Relaxed surfaces of Pt3Mg2O10H4 (R-3)

Miller indices refer to the conventional cell with roughly a = 29.8 Å, c = 3.1 Å. A slab's termination, or an adsorbate's site, needn't be the most stable one. Unless it was free, the lattice is the bulk crystal's, which may come from another functional.

A (6-1-51) slab (48 H, 24 Mg, 120 O and 36 Pt atoms), relaxed in r2SCAN with the first 89 atoms held:
228
Lattice="17.6803 0 0 -6.6336 17.4456 0 0 0 25.1225" pbc="T T F"
O 10.193 1.359 10.648
O 3.854 5.183 10.648
O 5.715 7.596 10.615
H 10.426 11.923 10.631
O 2.147 2.532 10.7
Pt 11.765 0.131 10.873
Mg 3.723 1.206 10.93
H 5.173 3.514 10.99
Mg 16.166 3.604 10.95
O 5.389 0.021 11.057
H 1.299 2.301 11.092
Pt -2.306 6.529 11.136
Mg 9.703 14.502 11.141
O 6.752 16.333 11.076
Pt 7.857 11.953 11.208
Pt -2.949 9.515 11.285
Pt 5.891 9.515 11.285
Mg 2.079 4.528 11.429
Pt 3.925 7.077 11.362
Pt -3.592 12.5 11.435
O 13.027 1.563 11.513
O 5.031 2.697 11.494
H 10.483 16.728 11.478
Mg 14.692 0.378 11.64
Mg -4.384 15.426 11.62
H 6.609 15.515 11.58
Pt 6.651 1.453 11.697
O 8.223 0.225 11.922
H 1.356 7.106 11.939
O 7.928 13.847 11.922
O 9.635 16.498 11.87
O 4.067 9.008 12.033
O 6.068 11.434 11.955
O 0.198 4.022 12.139
O 2.104 6.515 12.125
O 15.941 1.94 12.166
H 16.706 1.373 12.306
O 7.995 2.844 12.338
O 15.231 4.847 12.303
O -0.741 6.871 12.374
O 14.535 7.85 12.44
H -1.844 15.947 12.462
H -5.272 17.403 12.509
Pt 9.576 1.584 12.58
O -1.399 9.76 12.589
O -3.764 10.854 12.57
H 0.109 3.211 12.65
H 14.362 4.667 12.697
O -2.017 12.764 12.72
O 11.157 0.325 12.821
O -4.422 13.743 12.785
H 2.446 1.795 12.853
O -2.714 15.767 12.856
O 3.211 1.228 12.993
O 10.414 14.099 13.034
O -5.361 16.592 13.02
O 8.451 11.605 13.126
O 10.928 2.943 13.237
O 4.59 6.767 13.237
O 6.45 9.18 13.204
H 11.162 13.508 13.22
O 2.882 4.116 13.289
Pt 12.5 1.715 13.462
Mg 4.459 2.79 13.519
Mg -0.778 5.188 13.539
O 6.124 1.605 13.646
H 5.909 5.099 13.579
O 14.121 0.471 13.665
H 2.035 3.886 13.681
Pt -1.57 8.113 13.724
Mg 10.439 16.086 13.73
Pt 8.593 13.537 13.797
Pt -2.214 11.099 13.874
Pt 6.627 11.099 13.874
Mg 2.814 6.112 14.018
Pt 4.66 8.661 13.951
Pt -2.857 14.085 14.024
H 0.172 0.867 14.067
O 13.763 3.147 14.102
O 5.766 4.281 14.083
Mg 15.428 1.963 14.229
Mg -3.649 17.01 14.209
H 7.344 17.099 14.169
Pt 7.386 3.037 14.286
O 17.004 0.636 14.459
O 8.958 1.809 14.511
H 2.092 8.69 14.528
O 6.803 13.018 14.544
O 8.664 15.431 14.511
O 3.182 15.469 6.784
Pt 1.529 16.399 6.938
H 11.121 12.914 7.048
H -5.34 15.439 7.101
H -3.317 12.466 7.231
O 14.667 3.477 7.31
O -0.079 17.283 7.292
H 0.952 0.801 7.367
H 9.357 10.192 7.4
O 14.43 6.401 7.5
O 13.914 9.429 7.596
O 8.798 10.913 7.698
O -4.176 12.401 7.657
O 3.028 3.826 7.765
O 6.837 8.545 7.805
O 4.934 6.096 7.926
O 10.794 13.325 7.851
O -4.89 15.494 7.945
O 9.377 0.042 8.113
O 1.489 1.016 8.131
O 5.907 14.984 8.058
Pt 4.307 16.195 8.123
H 4.384 1.831 8.249
H 5.694 14.064 8.256
Mg 15.253 2.049 8.518
Mg -3.772 16.98 8.511
Pt 14.523 4.79 8.626
Pt 7.118 10.275 8.604
Mg 9.075 12.75 8.554
H 9.562 15.028 8.595
Mg 1.497 2.919 8.739
Pt 3.288 5.388 8.742
Pt 5.192 7.844 8.668
Pt 13.955 7.789 8.714
O 4.234 1.082 8.844
Pt 13.425 10.791 8.847
Mg -5.171 13.742 8.91
O -2.058 15.95 8.871
O 5.686 17.405 8.965
Mg 7.241 16.059 9.109
Pt -0.749 17.272 9.099
O 8.813 14.8 9.162
O 15.15 0.237 9.297
O -0.579 2.533 9.278
H 0.739 5.491 9.271
O 7.255 12.215 9.304
H 9.361 17.224 9.35
H -0.26 1.629 9.401
O 3.373 7.35 9.438
O 5.333 9.804 9.381
O 1.415 4.848 9.519
O 0.798 16.131 9.536
H 11.596 15.62 9.718
O 7.237 1.258 9.761
O -1.577 5.29 9.758
O 14.474 3.165 9.93
O 13.784 6.19 9.94
H -2.611 14.419 9.905
Pt 8.792 0.013 9.994
O -2.179 8.168 9.995
O 13.189 9.198 10.035
O -2.772 11.182 10.139
O 12.57 12.112 10.175
O 3.795 16.226 10.169
H 1.579 0.128 10.304
O -3.479 14.163 10.272
H 13.631 2.956 10.373
O 11.558 14.974 10.436
O 7.703 10.044 10.51
O 9.672 12.508 10.475
O -4.218 17.14 10.501
O 4.812 10.572 14.644
O -1.039 3.533 14.719
O 8.815 4.35 14.696
O 0.947 5.636 14.721
O 2.843 8.102 14.681
H 5.506 0.233 14.768
O -1.72 6.451 14.898
H -0.204 3.114 14.959
O -0.055 8.495 14.989
O -2.392 9.428 15.02
O -0.67 11.412 15.125
O 4.673 0.007 15.229
Pt 10.317 3.207 15.189
O -2.981 12.443 15.166
O -1.263 14.423 15.216
H 15.078 6.35 15.28
O 11.926 1.963 15.395
O -3.582 15.324 15.404
H 0.9 5.005 15.454
O 11.098 15.77 15.643
H 1.742 1.534 15.703
O 11.736 4.496 15.72
O 9.144 13.264 15.721
O 3.949 2.911 15.825
H 3.104 3.367 15.766
O 7.18 10.811 15.779
O 2.033 0.632 15.887
O 5.25 8.412 15.854
H 11.775 15.129 15.893
Pt 13.295 3.393 15.986
O 3.726 5.817 16.003
Mg 5.23 4.482 16.088
O 14.913 2.066 16.232
O 6.733 3.018 16.161
Mg 0.012 6.873 16.258
Pt -0.91 9.822 16.315
Mg -0.038 0.257 16.428
Pt -1.433 12.826 16.443
Pt 9.228 15.226 16.418
Pt 7.325 12.77 16.493
Pt -1.998 15.826 16.529
Mg 3.885 1.112 16.641
H 2.985 5.591 16.581
Mg 3.438 7.879 16.598
Pt 5.393 10.346 16.553
H 14.704 1.326 16.815
Mg 16.229 3.62 16.77
O 14.399 4.525 16.937
O 9.691 3.364 17.009
O -0.066 2.148 17.066
O -0.252 5.104 17.197
O 7.583 14.517 17.236
O 1.731 7.284 17.314
Pt 7.964 3.837 17.419
O 5.682 12.071 17.359
O 9.485 16.779 17.404
O -0.989 8.208 17.504
O 3.711 9.711 17.463
O -1.391 11.185 17.565
O -1.901 14.215 17.657
H 0.546 2.383 17.766
O 6.241 4.794 17.793
H 3.155 10.434 17.761
O -2.151 17.137 17.848
H -1.838 8.151 17.95
H 0.171 5.188 18.053
H 1.403 7.705 18.112
H 6.313 5.505 18.432

A (6-1-51) slab (48 H, 24 Mg, 120 O and 36 Pt atoms), relaxed in r2SCAN with the first 89 atoms held:
228
Lattice="17.6803 0 0 -6.6336 17.4456 0 0 0 25.1225" pbc="T T F"
O 10.193 1.359 10.648
O 3.854 5.183 10.648
O 5.715 7.596 10.615
H 10.426 11.923 10.631
O 2.147 2.532 10.7
Pt 11.765 0.131 10.873
Mg 3.723 1.206 10.93
H 5.173 3.514 10.99
Mg 16.166 3.604 10.95
O 5.389 0.021 11.057
H 1.299 2.301 11.092
Pt -2.306 6.529 11.136
Mg 9.703 14.502 11.141
O 6.752 16.333 11.076
Pt 7.857 11.953 11.208
Pt -2.949 9.515 11.285
Pt 5.891 9.515 11.285
Mg 2.079 4.528 11.429
Pt 3.925 7.077 11.362
Pt -3.592 12.5 11.435
O 13.027 1.563 11.513
O 5.031 2.697 11.494
H 10.483 16.728 11.478
Mg 14.692 0.378 11.64
Mg -4.384 15.426 11.62
H 6.609 15.515 11.58
Pt 6.651 1.453 11.697
O 8.223 0.225 11.922
H 1.356 7.106 11.939
O 7.928 13.847 11.922
O 9.635 16.498 11.87
O 4.067 9.008 12.033
O 6.068 11.434 11.955
O 0.198 4.022 12.139
O 2.104 6.515 12.125
O 15.941 1.94 12.166
H 16.706 1.373 12.306
O 7.995 2.844 12.338
O 15.231 4.847 12.303
O -0.741 6.871 12.374
O 14.535 7.85 12.44
H -1.844 15.947 12.462
H -5.272 17.403 12.509
Pt 9.576 1.584 12.58
O -1.399 9.76 12.589
O -3.764 10.854 12.57
H 0.109 3.211 12.65
H 14.362 4.667 12.697
O -2.017 12.764 12.72
O 11.157 0.325 12.821
O -4.422 13.743 12.785
H 2.446 1.795 12.853
O -2.714 15.767 12.856
O 3.211 1.228 12.993
O 10.414 14.099 13.034
O -5.361 16.592 13.02
O 8.451 11.605 13.126
O 10.928 2.943 13.237
O 4.59 6.767 13.237
O 6.45 9.18 13.204
H 11.162 13.508 13.22
O 2.882 4.116 13.289
Pt 12.5 1.715 13.462
Mg 4.459 2.79 13.519
Mg -0.778 5.188 13.539
O 6.124 1.605 13.646
H 5.909 5.099 13.579
O 14.121 0.471 13.665
H 2.035 3.886 13.681
Pt -1.57 8.113 13.724
Mg 10.439 16.086 13.73
Pt 8.593 13.537 13.797
Pt -2.214 11.099 13.874
Pt 6.627 11.099 13.874
Mg 2.814 6.112 14.018
Pt 4.66 8.661 13.951
Pt -2.857 14.085 14.024
H 0.172 0.867 14.067
O 13.763 3.147 14.102
O 5.766 4.281 14.083
Mg 15.428 1.963 14.229
Mg -3.649 17.01 14.209
H 7.344 17.099 14.169
Pt 7.386 3.037 14.286
O 17.004 0.636 14.459
O 8.958 1.809 14.511
H 2.092 8.69 14.528
O 6.803 13.018 14.544
O 8.664 15.431 14.511
O 3.193 15.485 6.763
Pt 1.541 16.419 6.931
H 11.124 12.91 7.048
H -5.357 15.445 7.109
H -3.309 12.475 7.243
O 14.662 3.476 7.314
O -0.093 17.253 7.287
H 0.953 0.799 7.369
H 9.347 10.198 7.384
O 14.427 6.4 7.501
O 13.911 9.43 7.598
O 8.791 10.918 7.691
O -4.174 12.402 7.657
O 3.022 3.835 7.758
O 6.832 8.55 7.801
O 4.932 6.098 7.924
O 10.797 13.318 7.853
O 5.926 15.011 8.018
O -4.906 15.5 7.952
O 9.377 0.05 8.11
O 1.492 1.017 8.132
Pt 4.321 16.217 8.102
H 4.39 1.825 8.25
H 5.707 14.089 8.196
Mg 15.251 2.046 8.521
Mg -3.766 16.977 8.51
Pt 14.519 4.789 8.628
Pt 7.116 10.278 8.603
Mg 9.075 12.754 8.553
H 9.563 15.032 8.599
Mg 1.498 2.918 8.738
Pt 3.287 5.389 8.742
Pt 5.191 7.846 8.667
Pt 13.955 7.789 8.715
O 4.234 1.08 8.847
Pt 13.427 10.794 8.847
Mg -5.171 13.746 8.911
O -2.064 15.939 8.869
O 5.697 17.414 8.969
Mg 7.242 16.064 9.108
Pt -0.749 17.267 9.106
O 8.814 14.799 9.165
O 15.158 0.237 9.304
O -0.58 2.536 9.275
H 0.74 5.491 9.269
O 7.256 12.216 9.305
H -0.261 1.632 9.398
O 3.373 7.35 9.438
O 5.332 9.805 9.382
H 9.37 17.225 9.355
O 1.415 4.849 9.52
O 0.796 16.132 9.54
H 11.599 15.618 9.721
O 7.238 1.261 9.759
O -1.579 5.291 9.757
O 14.473 3.165 9.932
O 13.783 6.192 9.941
H -2.616 14.431 9.901
Pt 8.791 0.013 9.994
O -2.179 8.169 9.995
O 13.19 9.2 10.034
O -2.77 11.181 10.139
O 12.572 12.111 10.174
O 3.796 16.232 10.162
H 1.578 0.127 10.298
O -3.481 14.162 10.271
H 13.631 2.95 10.377
O 11.558 14.972 10.44
O 7.702 10.044 10.508
O 9.672 12.508 10.474
O -4.22 17.14 10.502
O 4.813 10.573 14.646
O -1.039 3.534 14.719
O 8.801 4.353 14.723
O 0.947 5.639 14.723
O 2.843 8.103 14.683
H 5.505 0.239 14.764
O -1.72 6.452 14.898
H -0.207 3.115 14.967
O -0.057 8.496 14.99
O -2.393 9.428 15.02
O -0.67 11.411 15.126
O 4.674 0.008 15.228
Pt 10.316 3.198 15.191
O -2.981 12.441 15.166
O -1.262 14.421 15.216
H 15.08 6.347 15.282
O 11.934 1.95 15.4
O -3.58 15.323 15.405
H 0.901 5.004 15.453
O 11.097 15.77 15.644
H 1.745 1.534 15.705
O 11.731 4.491 15.681
O 9.143 13.264 15.721
O 3.947 2.914 15.826
H 3.103 3.371 15.766
O 7.181 10.81 15.779
O 2.034 0.632 15.891
O 5.251 8.411 15.853
H 11.774 15.129 15.894
Pt 13.295 3.4 15.98
O 3.73 5.818 16.004
Mg 5.236 4.479 16.095
O 14.91 2.077 16.238
O 6.729 3.012 16.154
Mg 0.014 6.873 16.261
Pt -0.911 9.821 16.315
Mg -0.037 0.26 16.428
Pt -1.433 12.827 16.443
Pt 9.228 15.226 16.418
Pt 7.326 12.769 16.493
Pt -1.995 15.828 16.527
Mg 3.888 1.116 16.639
H 2.991 5.585 16.583
Mg 3.442 7.872 16.599
Pt 5.395 10.342 16.555
H 14.691 1.338 16.819
Mg 16.222 3.628 16.771
O 14.395 4.544 16.93
O 9.675 3.292 17.012
O -0.069 2.152 17.063
O -0.253 5.106 17.201
O 7.584 14.516 17.236
O 1.729 7.291 17.314
Pt 7.956 3.812 17.425
O 5.686 12.067 17.361
O 9.488 16.777 17.406
O -0.992 8.208 17.504
O 3.719 9.704 17.471
O -1.387 11.186 17.563
O -1.898 14.217 17.656
H 0.546 2.392 17.758
O 6.226 4.763 17.815
H 3.16 10.426 17.768
O -2.146 17.138 17.845
H -1.844 8.146 17.943
H 0.167 5.189 18.059
H 1.405 7.71 18.114
H 6.283 5.443 18.489

A (7-6-11) slab (60 H, 30 Mg, 150 O and 45 Pt atoms), relaxed in r2SCAN with the first 156 atoms held:
285
Lattice="17.954 0 0 5.8081 18.1899 0 0 0 29.5758" pbc="T T F"
H 18.049 0.346 11.516
H 11.783 5.204 11.612
O 12.654 5.631 11.595
O 19.307 12.698 11.562
Pt 21.035 13.72 11.568
O 4.832 14.791 11.567
O 12.135 10.635 11.686
O 2.971 4.041 11.787
Pt 9.113 14.341 11.845
O 4.177 1.587 11.87
Pt 10.628 1.834 11.891
O 20.286 15.549 12.009
Mg 21.98 16.697 11.961
O 5.821 17.732 12.039
H 18.349 2.418 12.05
O 14.095 3.058 12.122
O 13.56 8.065 12.12
H 5.553 14.443 12.117
O 15.27 0.393 12.345
H 16.109 0.862 12.315
Pt 7.619 2.578 12.343
O 17.922 4.764 12.34
Pt 10.523 11.673 12.343
H 17.083 4.295 12.371
O 1.143 2.099 12.563
H 14.843 2.739 12.635
O 15.225 5.614 12.647
H 15.493 8.903 12.569
O 7.486 15.281 12.566
Mg 17.019 6.65 12.725
O 18.714 7.798 12.677
Pt 4.609 3.323 12.795
O 11.061 3.569 12.816
Pt 11.932 9.006 12.841
O 12.267 1.116 12.898
O 8.911 12.711 12.999
O 16.214 8.555 13.119
Pt 17.965 9.627 13.118
O 19.693 10.648 13.124
O 8.392 17.715 13.09
H 9.263 18.143 13.074
H 15.142 4.811 13.17
O 8.141 4.27 13.33
H 12.142 0.29 13.394
O 9.21 1.834 13.371
Mg 1.578 3.954 13.364
Mg 13.469 6.439 13.361
O 10.295 10.018 13.506
O 17.285 11.513 13.545
Pt 19.047 12.533 13.565
O 20.809 13.552 13.585
O 9.846 15.047 13.624
H 2.191 6.585 13.737
Mg 0.863 0.436 13.77
O 6.192 2.606 13.8
Mg 12.754 2.921 13.767
O 5.122 5.042 13.76
H 17.144 2.065 13.961
O 11.749 7.35 14.04
O 18.402 14.417 14.007
Pt 20.13 15.439 14.013
O 21.881 16.51 14.012
H 10.877 6.922 14.057
O 11.23 12.354 14.131
O 2.066 5.76 14.232
O 3.272 3.306 14.315
Pt 9.723 3.553 14.336
Pt 8.208 16.06 14.29
Mg 15.267 0.226 14.406
O 17.061 1.261 14.484
H 17.443 4.137 14.495
O 19.381 17.267 14.454
O 13.189 4.777 14.567
O 12.655 9.784 14.565
H 22.601 16.162 14.562
O 14.365 2.112 14.791
H 15.204 2.581 14.76
Pt 6.714 4.297 14.788
H 16.177 6.014 14.816
O 17.016 6.483 14.785
Pt 9.618 13.392 14.788
O 18.192 3.818 15.008
H 14.588 10.622 15.014
O 6.58 17 15.011
H 13.938 4.458 15.08
O 14.32 7.333 15.092
O 17.809 9.517 15.122
Pt 3.704 5.042 15.24
Mg 16.114 8.369 15.17
O 11.361 2.835 15.344
O 10.155 5.288 15.261
Pt 11.027 10.725 15.286
O 8.005 14.43 15.445
O 1.678 1.244 15.535
H 2.55 1.672 15.519
H 14.237 6.53 15.615
O 15.308 10.274 15.564
Pt 17.059 11.346 15.563
O 18.787 12.367 15.569
H 11.236 2.009 15.839
O 8.305 3.553 15.816
Mg 18.627 5.673 15.809
O 7.235 5.989 15.775
Mg 12.564 8.158 15.806
O 9.39 11.737 15.951
O 16.38 13.232 15.99
Pt 18.142 14.252 16.01
O 19.904 15.271 16.031
O 8.94 16.766 16.07
Mg 17.912 2.155 16.215
O 5.286 4.325 16.246
Mg 11.849 4.64 16.212
O 4.217 6.761 16.205
H 19.239 8.304 16.182
H 16.239 3.784 16.406
O 15.167 0.039 16.457
H 9.972 8.641 16.502
O 10.844 9.069 16.486
O 17.496 16.136 16.452
Pt 19.224 17.157 16.458
O 10.325 14.073 16.576
O 19.114 7.479 16.677
Pt 7.303 17.779 16.735
O 2.366 5.025 16.76
Pt 8.818 5.272 16.781
O 12.667 0.796 16.899
Mg 14.362 1.944 16.851
O 16.156 2.98 16.929
H 16.538 5.856 16.941
O 12.284 6.496 17.013
O 11.749 11.503 17.01
H 21.696 17.881 17.007
O 13.459 3.831 17.236
H 14.298 4.3 17.205
Pt 5.808 6.016 17.233
O 16.111 8.202 17.23
Pt 8.712 15.111 17.233
H 15.272 7.732 17.261
O 17.821 0.529 17.456
O 17.286 5.536 17.454
H 13.032 6.176 17.526
O 13.415 9.052 17.537
H 13.683 12.341 17.459
Mg 15.209 10.088 17.615
O 16.903 11.236 17.567
Pt 2.799 6.76 17.685
O 9.25 7.007 17.706
Pt 10.122 12.444 17.731
O 10.456 4.554 17.789
O 7.1 16.149 17.89
O 18.727 2.963 17.981
H 1.644 3.391 17.964
O 14.403 11.993 18.009
Pt 16.154 13.065 18.008
O 17.882 14.086 18.014
H 13.332 8.249 18.06
H 9.199 16.662 6.823
H 10.027 13.583 7.096
H 5.583 13.304 7.439
O 8.83 16.799 7.695
O 9.346 13.678 7.764
O 4.935 13.686 8.035
O 10.952 11.212 8.512
O 9.876 0.538 8.628
Pt 21.416 12.461 8.582
H 4.26 2.773 8.662
Mg 3.503 0.066 8.844
H 1.17 3.106 8.85
Mg 8.584 15.175 8.842
H 6.609 16.621 8.904
O 6.997 1.64 9.062
Pt 11.682 0.356 9.155
O 3.951 2.04 9.203
O 12.818 8.825 9.201
O 20.381 11.079 9.217
Pt 9.579 12.288 9.243
H 21.364 17.274 9.43
O 14.073 6.174 9.499
Mg 4.91 15.097 9.524
O 6.778 15.853 9.461
H 1.119 0.57 9.624
H 16.246 3.316 9.628
O 21.064 14.054 9.622
O 1.057 3.201 9.798
O 19.33 18.084 9.845
Pt 8.554 0.85 9.946
Pt 11.366 9.907 9.891
O 22.077 16.838 9.896
O 10.874 17.872 9.869
H 19.407 17.139 10.038
O 1.951 0.359 10.061
O 19.671 6.235 10.08
H 16.615 7.254 10.079
O 8.466 13.607 10.127
O 16.219 4.1 10.18
Mg 18.081 4.915 10.305
Pt 5.565 1.454 10.384
O 11.942 1.857 10.385
Pt 12.892 7.279 10.396
O 9.289 15.995 10.638
O 17.231 6.822 10.68
O 9.742 10.905 10.669
H 10.13 16.515 10.692
Pt 19.076 7.869 10.757
O 20.682 8.94 10.799
Mg 2.462 2.23 10.872
O 9.033 2.551 10.903
Mg 14.487 4.745 10.895
O 11.257 8.285 11.08
O 18.309 9.762 11.108
Pt 20.057 10.819 11.101
O 9.899 0.144 11.18
O 6.025 3.292 11.3
H 3.13 4.843 11.265
Mg 7.488 16.856 11.283
O 7.118 0.859 11.448
Mg 13.651 1.153 11.404
O 21.68 11.845 11.396
O 10.776 13.382 11.392
O 6.304 7.724 18.144
H 10.39 3.676 18.218
Mg 17.731 7.421 18.181
O 7.393 5.307 18.283
Mg 11.74 9.913 18.294
O 8.51 13.469 18.412
Pt 17.195 15.983 18.44
O 2.162 0.321 18.501
O 3.508 8.422 18.474
O 15.445 14.91 18.505
O 18.931 16.991 18.466
O 16.504 17.807 18.646
Mg 16.895 3.861 18.686
O 4.362 6.019 18.651
Mg 10.961 6.342 18.711
Pt 12.339 0.682 18.902
H 9.114 10.216 18.857
O 9.941 10.774 18.895
O 14.137 1.767 18.998
O 11.65 2.444 18.971
O 9.385 15.835 18.985
Pt 0.507 1.342 19.18
Mg 13.278 3.68 19.222
O 19.414 6.615 19.16
Pt 7.883 7.15 19.189
O 15.149 4.507 19.367
O 11.489 8.215 19.51
O 10.792 13.215 19.479
H 14.774 1.381 19.612
Pt 4.908 7.748 19.665
O 8.412 8.933 19.675
O 15.105 10.035 19.69
Pt 7.729 16.883 19.679
O 12.353 5.365 19.798
H 12.322 8.015 19.95
O 17.881 8.471 19.883
H 15.132 5.25 19.973
H 17.701 9.416 19.952
Mg 14.24 11.784 20.009
O 15.953 12.906 19.979
O 17.319 2.463 20.103
O 12.425 10.915 20.094
Pt 9.157 14.239 20.161
H 15.646 9.485 20.252
O 9.486 6.556 20.371
H 12.865 14.028 20.437
O 17.07 15.707 20.387
O 6.316 17.966 20.369
Pt 19.714 7.965 20.54
O 6.498 7.201 20.589
Pt 15.302 14.696 20.573
H 12.308 5.511 20.744
Mg 9.942 8.521 20.733
H 12.605 10.159 20.661
Mg 10.595 11.578 20.668
O 12.106 0.319 20.791
O 13.642 13.608 20.834
H 9.175 5.819 20.903
O 7.771 15.343 20.906
O 3.563 7.893 21.014
Pt 16.52 17.388 21.328
O 9.149 12.725 21.483
O 15.072 16.217 21.694
H 8.266 12.539 21.812
O 10.451 9.972 21.878
H 10.057 10.124 22.737
